Relaxed crystal structures

KLiS (P63/mmc), relaxed in r2SCAN:
{"group": "P6_3/mmc", "cell": {"a": 4.195, "c": 8.952}, "sites": [["K", "2a", 0, 0, 0], ["Li", "2c", "1/3", "2/3", 0.25], ["S", "2d", "1/3", "2/3", 0.75]]}

KLiS (P4/nmm), relaxed in r2SCAN:
{"group": "P4/nmm", "origin": 2, "cell": {"a": 4.308, "c": 6.958}, "sites": [["Li", "2a", 0.75, 0.25, 0], ["S", "2c", 0.25, 0.25, 0.1882], ["K", "2c", 0.25, 0.25, 0.6594]]}

Li2BaSnS4 (I-42m), relaxed in r2SCAN:
{"group": "I-42m", "cell": {"a": 6.803, "c": 8.292}, "sites": [["Sn", "2a", 0, 0, 0], ["Ba", "2b", 0, 0, 0.5], ["Li", "4d", 0, 0.5, 0.25], ["S", "8i", 0.2022, 0.2022, 0.1692]]}

Li2BaGeS4 (I-42m), relaxed in r2SCAN:
{"group": "I-42m", "cell": {"a": 6.668, "c": 8.143}, "sites": [["Ge", "2a", 0, 0, 0], ["Ba", "2b", 0, 0, 0.5], ["Li", "4d", 0, 0.5, 0.25], ["S", "8i", 0.1917, 0.1917, 0.1583]]}

CsLi2TaS4 (I-42m), relaxed in r2SCAN:
{"group": "I-42m", "cell": {"a": 6.874, "c": 8.958}, "sites": [["Ta", "2a", 0, 0, 0], ["Cs", "2b", 0, 0, 0.5], ["Li", "4d", 0, 0.5, 0.25], ["S", "8i", 0.1873, 0.1873, 0.1532]]}

CsLi2AsS4 (I-42m), relaxed in r2SCAN:
{"group": "I-42m", "cell": {"a": 6.813, "c": 8.74}, "sites": [["As", "2a", 0, 0, 0], ["Cs", "2b", 0, 0, 0.5], ["Li", "4d", 0, 0.5, 0.25], ["S", "8i", 0.1827, 0.1827, 0.1466]]}

CsLi2NbS4 (I-42m), relaxed in r2SCAN:
{"group": "I-42m", "cell": {"a": 6.871, "c": 8.956}, "sites": [["Nb", "2a", 0, 0, 0], ["Cs", "2b", 0, 0, 0.5], ["Li", "4d", 0, 0.5, 0.25], ["S", "8i", 0.1876, 0.1876, 0.1541]]}

RbLiS (P4/nmm), relaxed in r2SCAN:
{"group": "P4/nmm", "origin": 2, "cell": {"a": 4.41, "c": 7.268}, "sites": [["Li", "2a", 0.75, 0.25, 0], ["S", "2c", 0.25, 0.25, 0.1756], ["Rb", "2c", 0.25, 0.25, 0.6589]]}

CsLi2AsS4 (I-42m), relaxed in PBEsol:
{"group": "I-42m", "cell": {"a": 6.741, "c": 8.595}, "sites": [["As", "2a", 0, 0, 0], ["Cs", "2b", 0, 0, 0.5], ["Li", "4d", 0, 0.5, 0.25], ["S", "8i", 0.1851, 0.1851, 0.1495]]}
